Relaxed point defects in NbTaK2O6 (Amm2)

Each is one defect in a periodic cell, named by the atoms that it adds and removes. Nearby atoms may have rearranged, and its site needn't be the most stable one. Unless it was free, the lattice is the bulk crystal's, which may come from another functional.

Ta in place of one O atom (K16Nb8O47Ta9, charge +6, atomic moments summing to 0.7 μB), loosely relaxed in r2SCAN:
80
Lattice="-7.9606 5.6756 -5.688 -7.9606 5.6756 5.688 7.9606 5.6756 -5.688" pbc="T T T"
K -2.008 11.351 -8.543
Nb 0.009 8.524 -8.447
O -3.813 10.003 -7.27
O -0.002 9.911 -7.128
O -4.009 12.798 -7.12
K -5.038 8.635 -5.819
Nb 0.079 5.748 -5.686
O 1.97 5.675 -5.66
Ta 3.951 5.705 -5.716
K -1.943 8.549 -5.736
K 2.03 8.538 -5.724
O -5.944 11.237 -5.668
O -1.959 11.388 -5.712
Ta -3.947 11.462 -5.69
K -5.939 14.135 -5.679
Nb 0.007 11.277 -5.617
O -6.454 6.418 -5.487
Ta -7.457 8.266 -5.484
O -8.264 9.712 -4.447
O -3.859 7.076 -4.287
O -0.08 7.085 -4.295
O 3.941 7.072 -4.295
O -0.016 9.885 -4.278
O -7.952 12.68 -4.282
O -3.959 12.801 -4.317
O -7.918 15.59 -4.29
O 0.026 4.266 -4.225
O -3.872 9.978 -4.217
O -6.465 8.267 -3.626
Ta -4.011 2.896 -2.861
O -2.012 2.908 -2.876
K -5.955 5.691 -2.868
O -9.996 8.443 -2.868
Nb 0.082 8.422 -2.911
O 1.976 8.447 -2.903
K -5.926 11.342 -2.903
K -9.978 11.356 -2.908
K -2.025 11.402 -2.858
O -9.913 14.134 -2.94
O -5.994 14.123 -2.893
K -2.015 5.646 -2.836
K 2.051 5.62 -2.813
Ta -3.8 8.531 -2.843
O -1.962 8.524 -2.751
Nb -8.099 8.543 -2.58
O -4.059 4.271 -1.488
O 0.029 7.031 -1.471
O -4.083 7.126 -1.484
O -4.096 9.9 -1.466
O 0.126 9.914 -1.507
O -7.855 9.978 -1.451
O -11.839 12.684 -1.48
O -4.012 12.745 -1.463
O -7.93 7.071 -1.446
O -12.051 9.926 -1.428
O -7.978 12.739 -1.411
O -0.336 1.547 -1.197
O 0.202 3.98 -1.208
K -2.382 2.893 -0.063
O -2.013 5.662 -0.129
Nb -0.137 11.05 -0.089
O -5.995 5.676 -0.013
Ta -4.005 5.718 -0.014
Nb -0.016 5.78 0.006
K -2.039 8.448 -0.002
K -9.997 8.498 0.042
K -5.935 8.489 0.025
O -9.927 11.222 -0.024
O -2.032 11.3 0.034
Ta -11.761 11.358 -0.022
O -3.969 7.093 1.346
O -4.008 9.897 1.35
O -4.016 4.273 1.417
O -12.057 9.956 1.361
O -7.954 7.047 1.493
Nb -7.971 8.53 2.708
Ta -4.009 2.868 2.837
K -5.917 5.713 2.841
Ta -3.937 8.565 2.753
O -5.947 8.431 2.909

Ta in place of one K atom (K15Nb8O48Ta9, charge +4), loosely relaxed in r2SCAN:
80
Lattice="-7.9606 5.6756 -5.688 -7.9606 5.6756 5.688 7.9606 5.6756 -5.688" pbc="T T T"
O -0.039 9.983 -9.994
O 2.01 9.099 -8.558
K -1.973 11.342 -8.566
Ta -4.008 8.524 -8.476
O -1.964 8.567 -8.522
Ta -3.976 14.131 -8.435
O 0.249 10.047 -7.176
O -3.983 9.934 -7.121
O -4.017 12.742 -7.119
O -2.006 11.429 -5.824
K -5.966 8.455 -5.73
K -1.986 8.457 -5.681
Nb -7.918 11.268 -5.665
O -5.965 11.309 -5.7
Ta -4.028 11.298 -5.678
K -5.969 14.232 -5.698
Ta 3.98 5.648 -5.619
Nb -7.953 5.678 -5.607
Ta -3.992 5.671 -5.644
Nb -0.007 5.661 -5.58
K 1.993 8.381 -5.581
Nb -0.148 11.321 -5.528
O -7.978 7.15 -4.437
O -3.976 7.118 -4.393
O -0.004 7.073 -4.314
O 3.984 7.063 -4.306
O -0.097 9.939 -4.313
O -8.048 9.958 -4.297
O -3.899 9.955 -4.309
O -7.874 12.811 -4.291
O -4.065 12.794 -4.289
O -5.961 8.67 -3.104
K -2.02 5.669 -2.867
K 1.99 5.676 -2.865
Ta -4.038 8.498 -2.866
O 2.006 8.511 -2.911
Nb -8.023 14.095 -2.876
Ta -3.933 14.116 -2.89
Nb 0.024 2.826 -2.783
O -2.044 2.888 -2.844
O -9.913 8.381 -2.824
O -2.048 8.393 -2.83
Nb -7.908 8.489 -2.822
K -9.916 11.302 -2.776
K -5.972 11.312 -2.804
K -2.034 11.304 -2.782
Nb -0.017 8.462 -2.71
Ta -5.955 5.27 -1.989
O -7.373 6.798 -1.773
O -4.503 6.831 -1.716
O -4.177 4.366 -1.485
O -11.92 9.895 -1.482
O -0.019 9.904 -1.496
O -11.933 12.773 -1.533
O -7.861 12.819 -1.498
O -4.075 12.819 -1.498
O -0.008 4.256 -1.436
O 0.037 7.065 -1.434
O -7.941 9.779 -1.442
O -4.002 9.802 -1.449
O -5.946 5.446 -0.066
O -2.003 5.763 -0.123
O -13.92 11.335 -0.103
O -5.961 11.305 -0.066
O -9.938 11.362 -0.118
O -2.027 11.356 -0.118
K -2.014 2.782 -0.001
K -5.961 8.527 0.001
K -9.974 8.557 -0.002
K -1.984 8.556 -0.002
Ta -3.849 5.656 0.167
O -7.93 7.144 1.291
O -3.996 7.129 1.337
O -3.878 4.261 1.392
O -7.989 9.928 1.389
O -3.956 9.928 1.399
O -11.898 9.974 1.373
O -5.961 8.547 2.801
K -5.969 5.628 2.865
O -7.972 7.08 4.121

Nb in place of one O atom (K16Nb9O47Ta8, charge +3), loosely relaxed in r2SCAN:
80
Lattice="-7.9606 5.6756 -5.688 -7.9606 5.6756 5.688 7.9606 5.6756 -5.688" pbc="T T T"
O -0.282 10.572 -9.812
Ta 3.949 8.52 -8.499
Nb -0.013 8.481 -8.411
K -2.248 10.795 -7.988
O 3.934 7.144 -7.159
O -3.922 12.752 -7.156
O -4.118 9.784 -7.055
O -0.015 9.853 -7.076
O 5.976 5.853 -5.831
O -5.97 11.391 -5.75
O -5.905 5.692 -5.7
O -1.956 5.731 -5.744
O 2.045 5.733 -5.702
K -5.953 8.517 -5.706
K -2.008 8.482 -5.66
K 2.04 8.509 -5.691
Nb -7.982 11.429 -5.651
K -5.911 14.18 -5.707
Ta -3.876 5.653 -5.644
Nb 0.054 5.654 -5.627
Ta -4.04 11.341 -5.569
O -2.009 11.335 -5.636
Nb -0.009 11.303 -5.573
O -0.006 7.149 -4.352
O -7.904 9.942 -4.382
O -7.949 12.866 -4.382
O 0.033 4.3 -4.31
O -3.943 7.097 -4.304
O 4.29 7.05 -4.259
O -4.007 9.951 -4.256
O 0.068 10 -4.254
O -4.017 12.768 -4.295
Nb -9.385 6.738 -3.957
O -9.946 8.615 -3.061
O -5.998 14.28 -2.996
K -5.933 5.675 -2.863
K -1.991 5.669 -2.85
O -5.91 8.5 -2.901
O -1.959 8.54 -2.928
O 2.044 8.493 -2.924
Nb -7.795 8.696 -2.85
K -9.961 11.346 -2.866
K -1.999 11.37 -2.85
O -9.958 14.093 -2.903
Nb -0.02 2.895 -2.823
K 2.06 5.649 -2.836
Nb 0.053 8.424 -2.837
Ta -11.901 8.498 -2.783
Ta -3.88 8.467 -2.826
K -5.923 11.392 -2.827
O -8.235 6.915 -2.128
O -3.986 4.281 -1.503
O 0.018 4.269 -1.52
O -3.938 7.124 -1.466
O 0.033 7.065 -1.523
O -11.898 9.906 -1.462
O -11.959 12.702 -1.486
O -7.897 12.739 -1.522
O -0.075 9.826 -1.412
O -8.027 9.927 -1.39
O -3.942 9.939 -1.439
K -2.03 3.047 -0.215
O -5.988 5.744 -0.161
O -1.99 5.702 -0.071
Ta -4.015 5.673 0.025
K -9.945 8.479 -0.033
K -5.923 8.513 -0.007
K -1.998 8.534 0.027
Ta -3.944 11.276 0.006
O -7.949 7.169 1.231
O -4.022 4.265 1.335
O -4.001 7.071 1.367
O -11.891 9.931 1.353
O -3.931 9.939 1.395
O -5.971 8.473 2.717
K -5.917 5.647 2.795
O -9.956 8.499 2.756
Ta -4.048 8.418 2.892
O -7.893 7.14 4.207
Nb -7.788 5.645 5.478

Nb in place of one O atom (K16Nb9O47Ta8, charge +5), loosely relaxed in r2SCAN:
80
Lattice="-7.9606 5.6756 -5.688 -7.9606 5.6756 5.688 7.9606 5.6756 -5.688" pbc="T T T"
O -0.345 10.701 -9.854
Nb -1.638 12.399 -9.624
Ta 3.953 8.529 -8.511
Nb 0.013 8.422 -8.372
K -2.125 10.717 -7.899
O -3.865 12.759 -7.195
O -4.106 9.788 -7.061
O 0.037 9.82 -7.055
O 5.993 6.024 -5.766
O -5.96 11.397 -5.76
O -5.925 5.691 -5.678
O -1.953 5.72 -5.731
O 2.033 5.719 -5.681
K -5.953 8.527 -5.716
K -2.017 8.478 -5.656
K 2.057 8.514 -5.692
K -5.903 14.165 -5.697
Nb 0.014 5.645 -5.599
Ta -3.883 5.668 -5.638
Ta -4.032 11.342 -5.58
O -1.983 11.326 -5.593
Nb -7.974 11.432 -5.64
Nb 0.012 11.276 -5.514
O -7.903 9.946 -4.363
O -7.939 12.854 -4.376
O 4.084 4.302 -4.302
O -3.94 7.102 -4.302
O -0.002 7.144 -4.347
O 4.238 7.064 -4.283
O -4.011 9.948 -4.254
O -4.007 12.771 -4.309
O 0.094 9.984 -4.196
O -9.935 8.554 -3.223
O -5.996 14.265 -3.008
K -5.97 5.665 -2.854
O -5.927 8.483 -2.893
O -1.952 8.535 -2.915
O 2.036 8.473 -2.908
K -9.972 11.346 -2.886
K -5.912 11.397 -2.861
O -9.931 14.065 -2.896
Nb -0.012 2.894 -2.816
K 2.081 5.635 -2.826
K -2.004 5.651 -2.835
Nb 0.024 8.386 -2.846
Ta -11.975 8.54 -2.786
Ta -3.881 8.465 -2.839
Nb -7.788 8.73 -2.844
K -2.012 11.388 -2.848
Ta -11.997 14.102 -2.798
O -8.29 6.959 -2.245
O -3.997 4.286 -1.512
O 0.028 4.264 -1.522
O -3.945 7.137 -1.474
O 0.033 7.063 -1.516
O -11.871 9.912 -1.469
O -11.958 12.701 -1.481
O -7.874 12.685 -1.5
O -4.037 12.811 -1.482
O -0.045 9.822 -1.376
O -8.014 9.902 -1.401
O -3.911 9.95 -1.443
K -2.032 3.09 -0.256
O -5.985 5.749 -0.152
O -1.985 5.714 -0.074
Ta -4.011 5.683 0.019
K -9.948 8.457 -0.016
K -5.915 8.498 0.006
K -1.999 8.52 0.044
Ta -4.029 11.275 -0.046
O -7.932 7.159 1.245
O -4.031 4.276 1.346
O -11.902 9.94 1.341
O -3.995 7.083 1.362
O -7.924 9.962 1.372
O -9.952 8.507 2.749
O -5.959 8.486 2.718
K -5.902 5.677 2.792
O -7.9 7.111 4.193
Nb -7.781 5.625 5.435

Nb in place of one O atom (K16Nb9O47Ta8, charge +7), loosely relaxed in r2SCAN:
80
Lattice="-7.9606 5.6756 -5.688 -7.9606 5.6756 5.688 7.9606 5.6756 -5.688" pbc="T T T"
K -1.998 11.353 -8.611
O -1.989 8.589 -8.516
Ta -4.022 8.526 -8.44
O 2.058 8.78 -8.412
O 0.264 10.034 -7.155
O 0.019 7.158 -7.148
O -3.991 9.94 -7.097
O -3.966 12.731 -7.1
Ta -4.01 11.35 -5.778
K -2.007 8.445 -5.7
K -6 8.487 -5.739
O -1.962 11.201 -5.664
O -5.955 11.333 -5.681
K -5.983 14.24 -5.662
Nb -0.072 5.65 -5.567
Nb -7.886 11.281 -5.649
K 1.961 8.163 -5.496
O -8.107 7.169 -4.441
O -3.992 7.147 -4.303
O -0.049 7.148 -4.282
O 3.978 7.075 -4.265
O -8.049 9.981 -4.277
O -3.979 9.994 -4.272
O -7.905 12.798 -4.27
O -3.972 12.763 -4.339
O -7.951 15.646 -4.349
O -4.077 4.343 -4.134
K -6.172 6.199 -3.513
Ta -4.039 8.645 -3.018
O -2.017 2.892 -2.853
O 1.987 2.878 -2.855
K 1.98 5.65 -2.881
O -2.03 8.472 -2.856
O 1.964 8.515 -2.886
O -5.993 8.583 -2.911
Ta -3.87 13.964 -2.918
Nb -8.067 14.081 -2.869
Nb 0.028 2.844 -2.753
K -2.094 5.664 -2.827
Ta 3.922 8.446 -2.826
O -9.969 8.46 -2.799
Nb -8.064 8.66 -2.849
K -6.009 11.348 -2.791
K -2.006 11.303 -2.83
K -9.955 11.365 -2.709
Nb -0.059 8.361 -2.648
Nb -5.689 4.726 -1.583
O -0.036 9.976 -1.634
O -7.864 7.092 -1.469
O -8.004 9.933 -1.454
O -4.015 12.658 -1.535
O -11.925 12.788 -1.465
O -0.015 4.3 -1.414
O -4.577 6.411 -1.441
O -4.004 9.785 -1.399
O -11.944 9.865 -1.357
O -0.02 7.085 -1.35
O -4.077 3.93 -1.08
O -13.938 11.377 -0.175
Nb -8.091 5.926 -0.083
O -2.048 11.31 -0.119
K -2.032 2.76 0.007
O -1.999 5.762 -0.037
K -5.97 8.531 -0.02
K -9.991 8.586 0
K -2.014 8.55 0.022
Ta -4.037 11.234 0.024
Ta -11.995 11.276 -0.002
O -5.988 11.286 -0.03
Nb -0.119 11.337 -0.002
O -9.979 11.357 -0.024
O -6.116 5.211 0.266
Ta -3.795 5.688 0.317
O -7.945 7.054 1.397
O -4.004 7.162 1.409
O -8.002 9.929 1.396
O -3.976 9.921 1.428
O -3.888 4.285 1.569
K -5.976 5.661 2.907
O -8.007 7.12 4.162

Nb in place of one O atom (K16Nb9O47Ta8, charge -1), loosely relaxed in r2SCAN:
80
Lattice="-7.9606 5.6756 -5.688 -7.9606 5.6756 5.688 7.9606 5.6756 -5.688" pbc="T T T"
O -0.168 10.314 -9.653
O 2.008 8.588 -8.59
Ta -3.959 14.145 -8.526
K -2.337 10.819 -8.04
O -3.947 12.741 -7.15
O -4.165 9.808 -7.002
O -0.058 9.839 -7.03
Nb -0.022 11.315 -5.761
O -1.985 5.739 -5.721
Nb 0.04 5.72 -5.73
Ta 3.993 5.655 -5.656
K -5.989 8.518 -5.724
K -1.989 8.476 -5.691
K 1.998 8.517 -5.732
O -5.969 11.435 -5.692
K -5.947 14.199 -5.736
O 5.99 5.89 -5.624
Ta -4.047 11.314 -5.611
O -2.046 11.328 -5.629
O -7.96 12.934 -4.389
O 0.029 4.335 -4.29
O 3.997 4.26 -4.266
O -3.965 7.108 -4.305
O 3.925 7.076 -4.29
O 0.038 7.164 -4.347
O -7.886 10.081 -4.288
O -4.006 12.788 -4.283
O -4.011 9.963 -4.228
O 0.038 10.032 -4.237
Nb -8.946 6.565 -3.795
O -9.926 8.371 -3.161
K -5.867 5.673 -2.862
K -1.96 5.685 -2.888
K 1.99 5.666 -2.865
O -5.882 8.539 -2.873
O -1.979 8.512 -2.936
O 2.054 8.546 -2.863
Nb 0.048 8.551 -2.909
Nb -7.78 8.712 -2.913
K -9.931 11.344 -2.9
K -5.951 11.414 -2.858
K -1.973 11.371 -2.87
Nb -7.973 14.184 -2.889
Ta -3.878 8.492 -2.826
O -10.024 14.08 -2.85
Ta -3.992 14.17 -2.847
O -8.068 6.947 -1.762
O -3.96 4.284 -1.477
O -3.946 7.118 -1.45
O 0.011 7.088 -1.511
O -11.817 9.891 -1.476
O -11.986 12.701 -1.474
O -7.925 12.768 -1.514
O -3.981 12.795 -1.458
O 0.017 4.291 -1.448
O -0.108 9.839 -1.392
O -8.107 9.897 -1.377
O -3.871 9.94 -1.418
K -1.999 2.968 -0.186
O -5.96 5.698 -0.095
Nb -0.022 5.726 -0.131
K -9.942 8.469 -0.063
O -5.918 11.325 -0.098
Ta -3.996 5.641 -0.012
O -2.013 5.715 -0.025
K -5.957 8.516 -0.05
K -1.984 8.541 0.01
O -13.844 11.316 -0.048
Ta -11.854 11.325 0.014
O -7.966 7.185 1.242
O -3.981 4.26 1.365
O -4.028 7.082 1.38
O -11.898 9.932 1.37
Nb -7.979 8.542 2.68
K -5.953 5.651 2.759
Ta -4.047 8.394 2.844
O -9.966 8.526 2.783
O -5.974 8.502 2.756
O -7.888 7.118 4.111
Nb -7.795 5.765 5.446

Nb in place of one O atom (K16Nb9O47Ta8, charge +4, atomic moments summing to 0.9 μB), loosely relaxed in r2SCAN:
80
Lattice="-7.9606 5.6756 -5.688 -7.9606 5.6756 5.688 7.9606 5.6756 -5.688" pbc="T T T"
O -0.295 10.615 -9.833
Nb -1.505 12.395 -9.642
Ta 3.949 8.524 -8.504
Nb -0.006 8.46 -8.395
K -2.206 10.781 -7.967
O -3.906 12.759 -7.167
O -4.117 9.782 -7.055
O 0 9.847 -7.072
O 5.974 5.901 -5.809
O -5.967 11.392 -5.752
O -5.911 5.686 -5.695
O 2.038 5.738 -5.691
K -5.96 8.519 -5.705
K -2.014 8.487 -5.663
K 2.048 8.517 -5.697
K -5.907 14.175 -5.701
Ta -3.872 5.661 -5.641
Nb 0.043 5.661 -5.605
Ta -4.037 11.34 -5.573
O -1.999 11.333 -5.622
Nb -7.979 11.432 -5.644
Nb -0.002 11.29 -5.549
O -7.905 9.952 -4.362
O -7.946 12.863 -4.38
O 0.036 4.299 -4.31
O -3.941 7.099 -4.304
O 4.278 7.05 -4.269
O -0.009 7.151 -4.349
O -4.009 9.949 -4.253
O -4.015 12.769 -4.3
O 0.075 9.99 -4.231
O -9.942 8.585 -3.127
O -5.999 14.275 -2.999
K -5.947 5.672 -2.859
O -5.919 8.494 -2.895
O -1.956 8.533 -2.923
O 2.041 8.477 -2.928
K -9.966 11.348 -2.875
O -9.949 14.085 -2.902
Nb -0.018 2.892 -2.82
K 2.072 5.639 -2.827
K -1.996 5.66 -2.84
Nb 0.047 8.41 -2.838
Ta -11.929 8.515 -2.782
Ta -3.876 8.467 -2.831
Nb -7.786 8.728 -2.829
K -5.92 11.399 -2.839
K -2.005 11.378 -2.85
Ta -12.006 14.096 -2.795
O -8.247 6.94 -2.184
O -3.989 4.285 -1.508
O 0.021 4.264 -1.517
O -3.94 7.131 -1.47
O 0.035 7.063 -1.521
O -11.882 9.908 -1.468
O -11.958 12.699 -1.483
O -7.892 12.723 -1.508
O -4.034 12.819 -1.476
O -0.063 9.823 -1.405
O -8.012 9.923 -1.388
O -3.932 9.944 -1.441
K -2.037 3.059 -0.231
O -5.988 5.745 -0.156
O -1.987 5.705 -0.072
O -9.913 11.4 -0.052
Ta -4.015 5.677 0.023
K -9.945 8.469 -0.024
K -5.919 8.505 -0.001
K -1.997 8.529 0.035
Ta -3.979 11.271 -0.017
O -7.942 7.165 1.235
O -4.026 4.269 1.337
O -11.894 9.936 1.346
O -3.999 7.075 1.367
O -3.922 9.949 1.386
O -5.967 8.476 2.72
K -5.911 5.657 2.792
O -9.954 8.504 2.753
O -7.898 7.122 4.195
Nb -7.776 5.626 5.451

Nb in place of one O atom (K16Nb9O47Ta8, charge +6, atomic moments summing to 0.9 μB), loosely relaxed in r2SCAN:
80
Lattice="-7.9606 5.6756 -5.688 -7.9606 5.6756 5.688 7.9606 5.6756 -5.688" pbc="T T T"
K -2.001 11.343 -8.598
O -1.973 8.59 -8.514
Ta -4.015 8.519 -8.449
O 2.063 8.779 -8.391
O 0.023 7.145 -7.145
O -3.992 9.937 -7.095
O 0.232 10.017 -7.097
O -3.976 12.73 -7.096
Ta -4.023 11.348 -5.759
K -5.999 8.489 -5.741
K -2.008 8.456 -5.703
O -1.978 11.214 -5.654
O -5.965 11.32 -5.682
K -5.978 14.236 -5.657
Nb -0.068 5.657 -5.571
Nb -7.914 11.28 -5.639
K 1.985 8.177 -5.522
O -8.103 7.162 -4.442
O -3.991 7.135 -4.313
O 3.977 7.057 -4.263
O -0.042 7.155 -4.293
O -8.052 9.974 -4.277
O -3.981 9.973 -4.263
O -7.89 12.802 -4.262
O -3.998 12.758 -4.32
O -7.949 15.648 -4.349
O -4.054 4.326 -4.187
K -6.162 6.168 -3.508
Ta -4.047 8.614 -2.998
O -2.017 2.876 -2.871
O 1.99 2.875 -2.857
K 1.982 5.644 -2.872
O -2.03 8.462 -2.859
O 1.959 8.511 -2.895
O -6 8.583 -2.93
Ta -3.896 13.99 -2.887
Nb 0.018 2.841 -2.758
K -2.103 5.653 -2.822
Ta 3.924 8.45 -2.828
O -9.975 8.457 -2.81
Nb -8.061 8.645 -2.835
K -6.002 11.342 -2.796
K -2.019 11.309 -2.833
Nb -8.03 14.095 -2.85
Nb -0.057 8.362 -2.652
K -9.96 11.368 -2.732
O -0.039 9.975 -1.637
Nb -5.695 4.813 -1.535
O -7.875 7.101 -1.485
O -8.005 9.934 -1.458
O -4.01 12.652 -1.52
O -11.921 12.786 -1.467
O -0.018 4.295 -1.416
O -4.536 6.53 -1.437
O -0.01 7.084 -1.355
O -4.007 9.777 -1.398
O -11.945 9.867 -1.383
O -3.992 3.978 -1.179
O -13.938 11.373 -0.179
Nb -8.093 5.921 -0.08
O -2.047 11.3 -0.119
K -2.037 2.76 0.004
O -1.994 5.765 -0.026
K -5.971 8.527 -0.008
K -2.013 8.541 0.03
K -10.001 8.58 0.007
Ta -4.036 11.238 0.025
Ta -11.988 11.275 -0.007
O -5.987 11.283 -0.032
Nb -0.117 11.338 -0.003
O -9.974 11.357 -0.038
O -6.154 5.222 0.34
Ta -3.828 5.671 0.273
O -7.954 7.073 1.396
O -3.991 7.14 1.417
O -8.002 9.94 1.4
O -3.974 9.914 1.426
O -3.896 4.255 1.536
K -5.976 5.67 2.911
O -8.008 7.117 4.164

Nb in place of one K atom (K15Nb9O48Ta8, charge +4), loosely relaxed in r2SCAN:
80
Lattice="-7.9606 5.6756 -5.688 -7.9606 5.6756 5.688 7.9606 5.6756 -5.688" pbc="T T T"
O -0.026 9.979 -9.989
O 2.007 9.04 -8.561
K -1.976 11.344 -8.567
Ta -4.011 8.524 -8.472
O -1.97 8.566 -8.523
Ta -3.982 14.136 -8.443
O 0.249 10.035 -7.188
O -3.984 9.937 -7.124
O -4.013 12.748 -7.125
O -2.002 11.426 -5.827
K -5.963 8.455 -5.718
K -1.988 8.46 -5.673
Nb -7.918 11.262 -5.673
O -5.965 11.319 -5.704
Ta -4.025 11.291 -5.682
K -5.969 14.227 -5.706
Ta 3.981 5.648 -5.621
Nb -7.951 5.677 -5.603
Ta -3.992 5.671 -5.643
Nb -0.006 5.661 -5.579
K 1.993 8.386 -5.586
Nb -0.14 11.342 -5.539
O -7.971 7.141 -4.422
O -3.982 7.105 -4.372
O -0.004 7.076 -4.316
O 3.985 7.064 -4.307
O -0.08 9.947 -4.33
O -8.034 9.956 -4.299
O -3.909 9.956 -4.313
O -7.885 12.804 -4.297
O -4.054 12.79 -4.294
O -5.958 8.647 -3.081
K -2.018 5.672 -2.868
K 1.992 5.68 -2.866
O 2.006 8.511 -2.913
Nb -8.033 14.079 -2.884
Ta -3.926 14.102 -2.9
Nb 0.028 2.823 -2.781
O -2.04 2.89 -2.844
O -9.913 8.391 -2.832
O -2.042 8.407 -2.84
Nb -7.917 8.488 -2.812
Ta -4.035 8.487 -2.846
K -9.926 11.295 -2.782
K -5.969 11.306 -2.805
K -2.029 11.298 -2.785
Nb -0.018 8.468 -2.717
Nb -5.971 5.238 -2.031
O -7.427 6.818 -1.725
O -4.432 6.871 -1.653
O -4.185 4.372 -1.506
O -11.921 9.9 -1.485
O -0.017 9.908 -1.497
O -11.934 12.776 -1.521
O -7.871 12.812 -1.5
O -4.066 12.82 -1.497
O -0.008 4.256 -1.438
O 0.032 7.069 -1.439
O -7.944 9.789 -1.443
O -3.997 9.818 -1.449
O -5.944 5.459 -0.083
O -2.001 5.755 -0.12
O -13.921 11.336 -0.103
O -5.961 11.309 -0.066
O -9.943 11.361 -0.112
O -2.022 11.355 -0.112
K -2.014 2.784 0.005
K -5.963 8.532 0.003
K -9.976 8.56 -0.009
K -1.983 8.556 -0.008
Ta -3.852 5.678 0.156
O -7.936 7.147 1.3
O -3.994 7.131 1.349
O -3.893 4.263 1.375
O -7.988 9.929 1.391
O -3.957 9.927 1.397
O -11.91 9.967 1.375
O -5.962 8.546 2.803
K -5.968 5.628 2.863
O -7.972 7.083 4.131

Nb in place of one K atom (K15Nb9O48Ta8, charge +3, atomic moments summing to 0.9 μB), loosely relaxed in r2SCAN:
80
Lattice="-7.9606 5.6756 -5.688 -7.9606 5.6756 5.688 7.9606 5.6756 -5.688" pbc="T T T"
O -0.015 9.987 -9.979
O 2.006 8.944 -8.577
K -1.979 11.343 -8.556
Ta -4.006 8.515 -8.478
O -1.971 8.563 -8.531
Ta -3.981 14.144 -8.451
O 0.203 10.017 -7.191
O -3.982 9.934 -7.127
O -4.013 12.752 -7.13
O -1.997 11.422 -5.815
K -5.963 8.463 -5.711
K -1.985 8.469 -5.676
Nb -7.928 11.267 -5.661
O -5.964 11.321 -5.71
Ta -4.014 11.296 -5.674
K -5.968 14.218 -5.699
Ta 3.982 5.648 -5.623
Nb -7.946 5.681 -5.596
Ta -3.993 5.674 -5.637
Nb -0.005 5.661 -5.584
K 1.992 8.433 -5.621
Nb -0.104 11.328 -5.556
O -3.97 7.115 -4.379
O -7.978 7.152 -4.425
O -0.001 7.078 -4.321
O 3.981 7.065 -4.311
O -0.074 9.941 -4.318
O -8.03 9.958 -4.3
O -3.912 9.954 -4.314
O -7.891 12.807 -4.298
O -4.045 12.788 -4.292
O -5.96 8.647 -3.067
K -2.017 5.67 -2.859
K 1.992 5.678 -2.861
O 2.005 8.511 -2.917
Nb -8.016 14.087 -2.86
Ta -3.94 14.108 -2.875
Nb 0.019 2.817 -2.787
O -2.035 2.887 -2.847
O -9.919 8.4 -2.839
O -2.037 8.416 -2.844
Nb -7.915 8.469 -2.791
Ta -4.034 8.475 -2.832
K -9.931 11.296 -2.792
K -5.97 11.307 -2.811
K -2.024 11.3 -2.796
Nb -0.017 8.476 -2.721
Nb -5.968 5.245 -2.122
O -7.504 6.84 -1.696
O -4.364 6.897 -1.632
O -4.146 4.346 -1.509
O -11.925 9.902 -1.483
O -0.014 9.908 -1.487
O -11.933 12.776 -1.518
O -7.889 12.787 -1.499
O -4.051 12.799 -1.492
O -0.004 4.255 -1.438
O 0.031 7.07 -1.448
O -7.949 9.795 -1.439
O -3.993 9.825 -1.449
O -5.951 5.547 -0.087
O -2.007 5.748 -0.112
O -13.92 11.34 -0.113
O -5.961 11.312 -0.066
O -9.946 11.355 -0.107
O -2.019 11.352 -0.108
K -2.015 2.793 0.007
K -9.978 8.549 -0.003
K -5.962 8.519 0.005
K -1.982 8.546 -0.002
Ta -3.89 5.669 0.129
O -7.95 7.143 1.313
O -3.905 4.26 1.377
O -3.981 7.123 1.355
O -7.985 9.929 1.392
O -3.959 9.927 1.396
O -11.919 9.97 1.378
O -5.961 8.545 2.803
K -5.967 5.633 2.854
O -7.97 7.084 4.137
